Relaxed structures: P3221 SiO2(10-10) on Pnma SrCaGe(001)

3 cells of SiO2(10-10) on 2 of SrCaGe(001), with [1-210] along [010]; the film is strained by +1.0% and +0.2% in the plane and −0.2% along its normal. The learned potential PET-MAD placed the film on the substrate, for up to three pairs of terminations. DFT then relaxed up to 6 Å on each side of the interface, with the rest of the substrate held and the rest of the film rigid, and the same atoms of each slab alone.

The interface (20 Ca, 20 Ge, 90 O, 45 Si and 20 Sr atoms), relaxed in r2SCAN+rVV10:
195
Lattice="4.9227 0 0 0 16.178 0 0 0 57.6" pbc="T T F"
Sr 3.694 3.718 7.291
Sr 3.694 11.807 7.291
Ge 1.229 1.967 8.126
Ca 1.225 7.097 8.108
Ge 1.229 10.056 8.126
Ca 1.225 15.186 8.108
Ca 3.692 1.132 9.592
Ca 3.692 9.221 9.592
Ge 3.687 6.144 9.727
Ge 3.687 14.233 9.727
Sr 1.23 3.943 10.524
Sr 1.23 12.032 10.524
Sr 1.232 7.968 11.796
Sr 1.232 16.057 11.796
Ge 3.692 2.159 12.482
Ge 3.692 10.248 12.482
Ca 3.692 5.239 12.772
Ca 3.692 13.328 12.772
Ca 1.231 2.85 14.126
Ca 1.231 10.939 14.126
Ge 1.231 5.931 14.416
Ge 1.231 14.02 14.416
Sr 3.692 0.174 15.081
Sr 3.692 8.263 15.081
Sr 3.692 4.219 16.375
Sr 3.692 12.308 16.375
Ge 1.231 1.886 17.04
Ge 1.231 9.975 17.04
Ca 1.231 6.894 17.33
Ca 1.231 14.983 17.33
Ca 3.692 1.195 18.683
Ca 3.692 9.284 18.683
Ge 3.692 6.203 18.974
Ge 3.692 14.292 18.974
Sr 1.231 3.87 19.638
Sr 1.231 11.959 19.638
Sr 1.231 7.915 20.933
Sr 1.231 16.004 20.933
Ge 3.692 2.159 21.598
Ge 3.692 10.248 21.598
Ca 3.692 5.239 21.888
Ca 3.692 13.328 21.888
Ca 1.231 2.85 23.241
Ca 1.231 10.939 23.241
Ge 1.231 5.931 23.531
Ge 1.231 14.02 23.531
Sr 3.731 8.182 24.134
Sr 3.66 0.063 24.433
Sr 3.712 12.248 25.282
Ge 1.234 9.881 25.874
Ge 1.152 1.416 26.075
Ca 1.352 6.937 26.477
Sr 3.594 3.456 26.734
Ca 1.325 14.614 27.32
Ca 3.658 9.548 27.464
Ge 3.779 12.963 28.103
Ge 3.954 6.592 28.218
O 2.756 3.104 29.033
Ca 1.368 1.216 29.213
Sr 1.272 11.253 29.226
O 2.803 9.449 29.525
O 1.956 15.247 29.473
Sr 1.513 5.111 29.703
Si 2.981 14.093 29.984
Si 3.467 8.095 30.096
Si 3.816 2.758 30.252
O 2.354 7.196 30.996
O 2.135 12.983 31.003
O 2.715 1.735 31.111
O 4.056 14.739 31.081
O 3.696 4.137 31.283
O 4.436 8.72 31.37
O 0.591 11.136 31.834
O 0.625 0.491 32.05
O 0.659 5.728 32.126
Si 4.418 10.023 32.337
Si 1.935 11.985 32.254
O 3.035 10.826 32.36
Si 4.418 15.544 32.41
Si 2.062 1.13 32.456
Si 1.935 6.697 32.461
Si 4.271 4.871 32.599
O 3.08 0.035 33.052
O 3.098 5.819 33.149
O 1.828 2.296 33.546
O 1.631 7.883 33.463
O 0.079 14.647 33.603
O 1.855 12.752 33.666
O 4.722 3.946 33.822
O 4.698 9.599 33.887
Si 0.76 2.902 34.582
Si 0.646 8.44 34.596
Si 0.831 13.62 34.567
O 4.708 1.762 35.168
O 4.651 7.241 35.172
O 4.658 12.604 35.176
O 1.598 3.621 35.756
O 1.598 9.014 35.756
O 1.598 14.406 35.756
O 2.631 0.591 36.326
O 2.631 5.984 36.326
O 2.631 11.376 36.326
Si 4.104 1.208 36.553
Si 4.104 6.601 36.553
Si 4.104 11.994 36.553
Si 1.644 4.813 36.849
Si 1.644 10.206 36.849
Si 1.644 15.599 36.849
O 0.17 0.039 37.076
O 0.17 5.432 37.076
O 0.17 10.824 37.076
O 4.059 2.402 37.643
O 4.059 7.795 37.643
O 4.059 13.188 37.643
O 2.184 4.199 38.239
O 2.184 9.592 38.239
O 2.184 14.985 38.239
Si 3.122 3.01 38.806
Si 3.122 8.403 38.806
Si 3.122 13.796 38.806
O 2.184 1.822 39.375
O 2.184 7.215 39.375
O 2.184 12.607 39.375
O 4.059 3.621 39.967
O 4.059 9.014 39.967
O 4.059 14.406 39.967
O 0.169 0.591 40.537
O 0.169 5.984 40.537
O 0.169 11.376 40.537
Si 1.643 1.208 40.764
Si 1.643 6.601 40.764
Si 1.643 11.994 40.764
Si 4.105 4.813 41.06
Si 4.105 10.206 41.06
Si 4.105 15.599 41.06
O 2.631 0.039 41.286
O 2.631 5.432 41.286
O 2.631 10.824 41.286
O 1.598 2.402 41.854
O 1.598 7.795 41.854
O 1.598 13.188 41.854
O 4.646 4.199 42.45
O 4.646 9.592 42.45
O 4.646 14.985 42.45
Si 0.661 3.01 43.017
Si 0.661 8.403 43.017
Si 0.661 13.796 43.017
O 4.646 1.822 43.585
O 4.646 7.215 43.585
O 4.646 12.607 43.585
O 1.598 3.621 44.178
O 1.598 9.014 44.178
O 1.598 14.406 44.178
O 2.631 0.591 44.748
O 2.631 5.984 44.748
O 2.631 11.376 44.748
Si 4.104 1.208 44.975
Si 4.104 6.601 44.975
Si 4.104 11.994 44.975
Si 1.641 4.806 45.272
Si 1.641 10.198 45.272
Si 1.641 15.591 45.272
O 0.175 0.05 45.517
O 0.175 5.442 45.517
O 0.175 10.835 45.517
O 4.082 2.43 46.044
O 4.082 7.823 46.044
O 4.082 13.215 46.044
O 2.137 4.132 46.65
O 2.137 9.525 46.65
O 2.137 14.917 46.65
Si 3.139 3.007 47.224
Si 3.139 8.4 47.224
Si 3.139 13.792 47.224
O 2.452 1.735 47.908
O 2.452 7.128 47.908
O 2.452 12.521 47.908
O 4.071 3.786 48.321
O 4.071 9.179 48.321
O 4.071 14.572 48.321
O 0.88 0.172 49.167
Si 4.357 5.018 49.248
O 0.88 5.564 49.167
Si 4.357 10.41 49.248
O 0.88 10.957 49.167
Si 4.357 15.803 49.248
Si 1.957 1.416 49.471
Si 1.957 6.809 49.471
Si 1.957 12.202 49.471
O 3.255 0.442 50
O 3.255 5.835 50
O 3.255 11.228 50
O 1.478 2.624 50.279
O 1.478 8.016 50.279
O 1.478 13.409 50.279

The strained slab of P3221 SiO2(10-10) alone (90 O and 45 Si atoms), relaxed in r2SCAN+rVV10:
135
Lattice="4.9227 0 0 0 16.178 0 0 0 34.56" pbc="T T F"
O 2.157 4.447 7.215
O 2.156 9.838 7.216
O 2.155 15.232 7.219
Si 2.796 3.41 8.107
Si 2.796 8.802 8.107
Si 2.795 14.195 8.109
O 2.25 1.945 8.457
O 2.249 7.336 8.456
O 2.249 12.729 8.457
O 4.06 3.687 9.081
O 4.06 9.079 9.081
O 4.06 14.472 9.081
O 0.265 0.648 9.627
O 0.265 6.041 9.627
O 0.265 11.433 9.627
Si 1.722 1.289 9.835
Si 1.722 6.681 9.835
Si 1.722 12.074 9.835
Si 4.187 4.903 10.156
Si 4.187 10.295 10.156
Si 4.187 15.688 10.156
O 2.723 0.149 10.388
O 2.722 5.541 10.388
O 2.723 10.933 10.388
O 1.648 2.49 10.929
O 1.648 7.882 10.929
O 1.648 13.275 10.929
O 4.709 4.279 11.548
O 4.71 9.671 11.548
O 4.71 15.064 11.548
Si 0.719 3.083 12.108
Si 0.72 8.475 12.108
Si 0.72 13.868 12.108
O 4.707 1.892 12.678
O 4.707 7.285 12.678
O 4.707 12.678 12.678
O 1.655 3.693 13.272
O 1.655 9.086 13.272
O 1.655 14.478 13.272
O 2.688 0.663 13.842
O 2.688 6.055 13.842
O 2.688 11.448 13.842
Si 4.161 1.28 14.069
Si 4.161 6.673 14.069
Si 4.161 12.066 14.069
Si 1.701 4.885 14.365
Si 1.701 10.278 14.365
Si 1.701 15.671 14.365
O 0.227 0.111 14.591
O 0.227 5.503 14.591
O 0.227 10.896 14.591
O 4.116 2.474 15.159
O 4.116 7.867 15.159
O 4.116 13.259 15.159
O 2.241 4.271 15.755
O 2.241 9.664 15.755
O 2.241 15.057 15.755
Si 3.18 3.082 16.322
Si 3.18 8.475 16.322
Si 3.18 13.868 16.322
O 2.242 1.894 16.89
O 2.242 7.286 16.89
O 2.242 12.679 16.89
O 4.117 3.693 17.483
O 4.117 9.086 17.483
O 4.117 14.478 17.483
O 0.227 0.663 18.053
O 0.227 6.055 18.053
O 0.227 11.448 18.053
Si 1.7 1.28 18.28
Si 1.7 6.673 18.28
Si 1.7 12.066 18.28
Si 4.162 4.885 18.576
Si 4.162 10.278 18.576
Si 4.162 15.671 18.576
O 2.689 0.111 18.802
O 2.689 5.503 18.802
O 2.689 10.896 18.802
O 1.655 2.474 19.37
O 1.655 7.867 19.37
O 1.655 13.259 19.37
O 4.703 4.271 19.965
O 4.703 9.664 19.965
O 4.703 15.057 19.965
Si 0.718 3.082 20.532
Si 0.718 8.475 20.532
Si 0.718 13.868 20.532
O 4.703 1.894 21.101
O 4.703 7.286 21.101
O 4.703 12.679 21.101
O 1.655 3.693 21.693
O 1.655 9.086 21.693
O 1.655 14.478 21.693
O 2.688 0.663 22.264
O 2.688 6.055 22.264
O 2.688 11.448 22.264
Si 4.161 1.28 22.491
Si 4.161 6.673 22.491
Si 4.161 12.066 22.491
Si 1.698 4.878 22.787
Si 1.698 10.27 22.787
Si 1.698 15.663 22.787
O 0.232 0.122 23.032
O 0.232 5.514 23.032
O 0.232 10.907 23.032
O 4.14 2.502 23.56
O 4.14 7.895 23.56
O 4.14 13.287 23.56
O 2.195 4.204 24.165
O 2.195 9.597 24.165
O 2.195 14.989 24.165
Si 3.196 3.079 24.739
Si 3.196 8.472 24.739
Si 3.196 13.864 24.739
O 2.509 1.807 25.424
O 2.509 7.2 25.424
O 2.509 12.593 25.424
O 4.128 3.858 25.836
O 4.128 9.251 25.836
O 4.128 14.644 25.836
O 0.937 0.244 26.683
O 0.937 5.636 26.683
O 0.937 11.029 26.683
Si 4.414 5.09 26.763
Si 4.414 10.482 26.763
Si 4.414 15.875 26.763
Si 2.014 1.488 26.987
Si 2.014 6.881 26.987
Si 2.014 12.274 26.987
O 3.312 0.514 27.516
O 3.312 5.907 27.516
O 3.312 11.3 27.516
O 1.535 2.696 27.795
O 1.535 8.088 27.795
O 1.535 13.481 27.795

The interface (20 Ca, 20 Ge, 90 O, 45 Si and 20 Sr atoms), relaxed in r2SCAN+rVV10:
195
Lattice="4.9227 0 0 0 16.178 0 0 0 57.6" pbc="T T F"
Sr 3.694 3.718 7.085
Sr 3.694 11.807 7.085
Ge 1.229 1.967 7.919
Ca 1.225 7.097 7.902
Ge 1.229 10.056 7.919
Ca 1.225 15.186 7.902
Ca 3.692 1.132 9.386
Ca 3.692 9.221 9.386
Ge 3.687 6.144 9.521
Ge 3.687 14.233 9.521
Sr 1.23 3.943 10.318
Sr 1.23 12.032 10.318
Sr 1.232 7.968 11.59
Sr 1.232 16.057 11.59
Ge 3.692 2.159 12.276
Ge 3.692 10.248 12.276
Ca 3.692 5.239 12.566
Ca 3.692 13.328 12.566
Ca 1.231 2.85 13.919
Ca 1.231 10.939 13.919
Ge 1.231 5.931 14.21
Ge 1.231 14.02 14.21
Sr 3.692 0.174 14.874
Sr 3.692 8.263 14.874
Sr 3.692 4.219 16.169
Sr 3.692 12.308 16.169
Ge 1.231 1.886 16.834
Ge 1.231 9.975 16.834
Ca 1.231 6.894 17.124
Ca 1.231 14.983 17.124
Ca 3.692 1.195 18.477
Ca 3.692 9.284 18.477
Ge 3.692 6.203 18.767
Ge 3.692 14.292 18.767
Sr 1.231 3.87 19.432
Sr 1.231 11.959 19.432
Sr 1.231 7.915 20.727
Sr 1.231 16.004 20.727
Ge 3.692 2.159 21.391
Ge 3.692 10.248 21.391
Ca 3.692 5.239 21.682
Ca 3.692 13.328 21.682
Ca 1.231 2.85 23.035
Ca 1.231 10.939 23.035
Ge 1.231 5.931 23.325
Ge 1.231 14.02 23.325
Sr 3.711 0.186 24.104
Sr 3.681 8.193 24.199
Sr 3.671 4.072 25.253
Sr 3.711 12.225 25.309
Ge 1.257 1.854 25.756
Ge 1.231 9.774 25.818
Ca 1.276 15.097 26.284
Ca 1.171 7.023 27.087
Ge 3.757 14.24 27.682
Ge 3.644 5.436 27.916
Ca 3.822 1.056 28.06
Sr 1.199 11.981 28.279
Sr 1.143 3.726 28.598
Ca 3.624 8.377 29.049
O 0.965 1.516 29.122
O 1.021 7.824 29.384
O 3.047 0.227 30.039
O 0.367 13.432 30.115
Si 4.192 14.897 30.111
Si 3.348 5.256 30.262
Si 1.562 0.794 30.447
O 1.705 5.502 30.475
Si 3.309 10.772 30.49
O 1.724 11.316 30.599
Si 0.869 6.892 30.7
O 0.473 15.827 30.813
O 4.204 6.51 30.942
O 3.528 3.898 31.195
O 3.258 9.201 31.189
O 3.216 14.202 31.241
Si 0.638 12.355 31.288
O 1.763 1.982 31.63
O 4.198 11.558 31.634
O 1.434 7.536 32.066
Si 2.616 3.16 32.376
Si 2.51 8.654 32.539
O 1.321 12.945 32.609
Si 2.527 14.035 32.659
O 1.705 4.335 33.081
O 1.705 9.914 33.12
O 1.861 15.413 33.135
O 3.568 2.585 33.563
O 3.528 8.044 33.634
O 3.599 13.51 33.743
O 4.669 5.738 34.243
O 4.645 0.325 34.286
O 4.617 11.082 34.324
Si 1.212 5.069 34.451
Si 1.18 10.514 34.517
Si 1.195 15.902 34.508
Si 3.652 1.498 34.783
Si 3.652 6.89 34.783
Si 3.652 12.283 34.783
O 2.179 0.879 35.009
O 2.179 6.272 35.009
O 2.179 11.665 35.009
O 1.145 3.908 35.577
O 1.145 9.301 35.577
O 1.145 14.694 35.577
O 4.193 2.111 36.173
O 4.193 7.504 36.173
O 4.193 12.897 36.173
Si 0.208 3.3 36.74
Si 0.208 8.693 36.74
Si 0.208 14.086 36.74
O 4.193 4.489 37.308
O 4.193 9.882 37.308
O 4.193 15.274 37.308
O 1.145 2.69 37.901
O 1.145 8.082 37.901
O 1.145 13.475 37.901
O 2.178 0.327 38.471
O 2.178 5.72 38.471
O 2.178 11.113 38.471
Si 3.651 5.102 38.698
Si 3.651 10.495 38.698
Si 3.651 15.888 38.698
Si 1.191 1.498 38.993
Si 1.191 6.89 38.993
Si 1.191 12.283 38.993
O 4.64 0.879 39.22
O 4.64 6.272 39.22
O 4.64 11.665 39.22
O 3.606 3.908 39.788
O 3.606 9.301 39.788
O 3.606 14.694 39.788
O 1.732 2.111 40.383
O 1.732 7.504 40.383
O 1.732 12.897 40.383
Si 2.67 3.3 40.951
Si 2.67 8.693 40.951
Si 2.67 14.086 40.951
O 1.732 4.489 41.519
O 1.732 9.882 41.519
O 1.732 15.274 41.519
O 3.607 2.69 42.111
O 3.607 8.082 42.111
O 3.607 13.475 42.111
O 4.639 0.327 42.682
O 4.639 5.72 42.682
O 4.639 11.113 42.682
Si 1.19 5.102 42.909
Si 1.19 10.495 42.909
Si 1.19 15.888 42.909
Si 3.652 1.498 43.204
Si 3.652 6.89 43.204
Si 3.652 12.283 43.204
O 2.179 0.879 43.431
O 2.179 6.272 43.431
O 2.179 11.665 43.431
O 1.145 3.908 43.999
O 1.145 9.301 43.999
O 1.145 14.694 43.999
O 4.192 2.111 44.596
O 4.192 7.504 44.596
O 4.192 12.897 44.596
Si 0.21 3.298 45.159
Si 0.21 8.691 45.159
Si 0.21 14.083 45.159
O 4.207 4.485 45.749
O 4.207 9.877 45.749
O 4.207 15.27 45.749
O 1.146 2.697 46.326
O 1.146 8.089 46.326
O 1.146 13.482 46.326
O 2.223 0.36 46.905
O 2.223 5.753 46.905
O 2.223 11.146 46.905
Si 3.684 5.112 47.136
Si 3.684 10.505 47.136
Si 3.684 15.897 47.136
Si 1.22 1.513 47.425
Si 1.22 6.906 47.425
Si 1.22 12.298 47.425
O 4.694 0.856 47.669
O 4.694 6.249 47.669
O 4.694 11.641 47.669
O 3.557 3.916 48.232
O 3.557 9.309 48.232
O 3.557 14.701 48.232
O 1.742 2.157 48.813
O 1.742 7.549 48.813
O 1.742 12.942 48.813
Si 2.413 3.527 49.309
Si 2.413 8.919 49.309
Si 2.413 14.312 49.309
O 1.983 4.35 50.494
O 1.983 9.743 50.494
O 1.983 15.136 50.494

The strained slab of P3221 SiO2(10-10) alone (90 O and 45 Si atoms), relaxed in r2SCAN+rVV10:
135
Lattice="4.9227 0 0 0 16.178 0 0 0 35.84" pbc="T T F"
O 1.788 2.166 7.179
O 0.502 14.126 7.88
O 3.636 0.286 8.004
O 2.236 6.199 7.987
O 2.212 11.748 7.989
O 1.281 8.9 8.132
Si 2.292 1.287 8.313
Si 1.248 7.417 8.528
Si 1.091 12.848 8.635
Si 4.8 15.569 8.614
Si 3.382 11.077 8.83
O 4.741 11.845 8.927
O 1.224 0.151 8.972
O 4.737 6.782 8.963
Si 3.338 6.047 9.162
O 3.482 9.764 9.699
O 2.6 2.147 9.764
O 3.578 4.658 9.892
O 4.08 14.832 9.909
O 2.309 7.327 10.041
O 1.943 13.145 9.989
Si 2.846 3.394 10.698
Si 2.754 8.762 10.784
Si 2.874 14.268 10.77
O 1.621 4.307 11.345
O 1.616 9.743 11.363
O 1.848 15.311 11.402
O 3.627 13.443 11.934
O 3.651 2.787 11.998
O 3.679 8.168 11.962
O 4.658 0.337 12.508
O 4.685 5.782 12.476
O 4.649 11.118 12.499
Si 1.208 5.069 12.701
Si 1.193 10.498 12.747
Si 1.213 15.908 12.74
Si 3.667 1.511 13.032
Si 3.667 6.904 13.032
Si 3.667 12.296 13.032
O 2.194 0.893 13.258
O 2.194 6.285 13.258
O 2.194 11.678 13.258
O 1.16 3.922 13.826
O 1.16 9.315 13.826
O 1.16 14.707 13.826
O 4.208 2.125 14.422
O 4.208 7.518 14.422
O 4.208 12.91 14.422
Si 0.223 3.314 14.989
Si 0.223 8.707 14.989
Si 0.223 14.099 14.989
O 4.208 4.502 15.557
O 4.208 9.895 15.557
O 4.208 15.288 15.557
O 1.16 2.703 16.15
O 1.16 8.096 16.15
O 1.16 13.488 16.15
O 2.193 0.341 16.72
O 2.193 5.733 16.72
O 2.193 11.126 16.72
Si 3.666 5.116 16.947
Si 3.666 10.508 16.947
Si 3.666 15.901 16.947
Si 1.206 1.511 17.242
Si 1.206 6.904 17.242
Si 1.206 12.296 17.242
O 4.655 0.893 17.469
O 4.655 6.285 17.469
O 4.655 11.678 17.469
O 3.621 3.922 18.037
O 3.621 9.315 18.037
O 3.621 14.707 18.037
O 1.746 2.125 18.632
O 1.746 7.518 18.632
O 1.746 12.91 18.632
Si 2.684 3.314 19.199
Si 2.684 8.707 19.199
Si 2.684 14.099 19.199
O 1.747 4.502 19.768
O 1.747 9.895 19.768
O 1.747 15.288 19.768
O 3.622 2.703 20.36
O 3.622 8.096 20.36
O 3.622 13.488 20.36
O 4.654 0.341 20.931
O 4.654 5.733 20.931
O 4.654 11.126 20.931
Si 1.205 5.116 21.158
Si 1.205 10.508 21.158
Si 1.205 15.901 21.158
Si 3.667 1.511 21.453
Si 3.667 6.904 21.453
Si 3.667 12.296 21.453
O 2.194 0.893 21.68
O 2.194 6.285 21.68
O 2.194 11.678 21.68
O 1.16 3.922 22.248
O 1.16 9.315 22.248
O 1.16 14.707 22.248
O 4.206 2.125 22.845
O 4.206 7.518 22.845
O 4.206 12.91 22.845
Si 0.225 3.311 23.408
Si 0.225 8.704 23.408
Si 0.225 14.097 23.408
O 4.221 4.498 23.998
O 4.221 9.891 23.998
O 4.221 15.283 23.998
O 1.161 2.71 24.575
O 1.161 8.103 24.575
O 1.161 13.495 24.575
O 2.238 0.374 25.154
O 2.238 5.767 25.154
O 2.238 11.159 25.154
Si 3.699 5.125 25.385
Si 3.699 10.518 25.385
Si 3.699 15.911 25.385
Si 1.235 1.526 25.674
Si 1.235 6.919 25.674
Si 1.235 12.312 25.674
O 4.709 0.87 25.918
O 4.709 6.262 25.918
O 4.709 11.655 25.918
O 3.572 3.929 26.481
O 3.572 9.322 26.481
O 3.572 14.715 26.481
O 1.756 2.17 27.061
O 1.756 7.563 27.061
O 1.756 12.956 27.061
Si 2.428 3.54 27.558
Si 2.428 8.933 27.558
Si 2.428 14.326 27.558
O 1.997 4.364 28.743
O 1.997 9.757 28.743
O 1.997 15.149 28.743
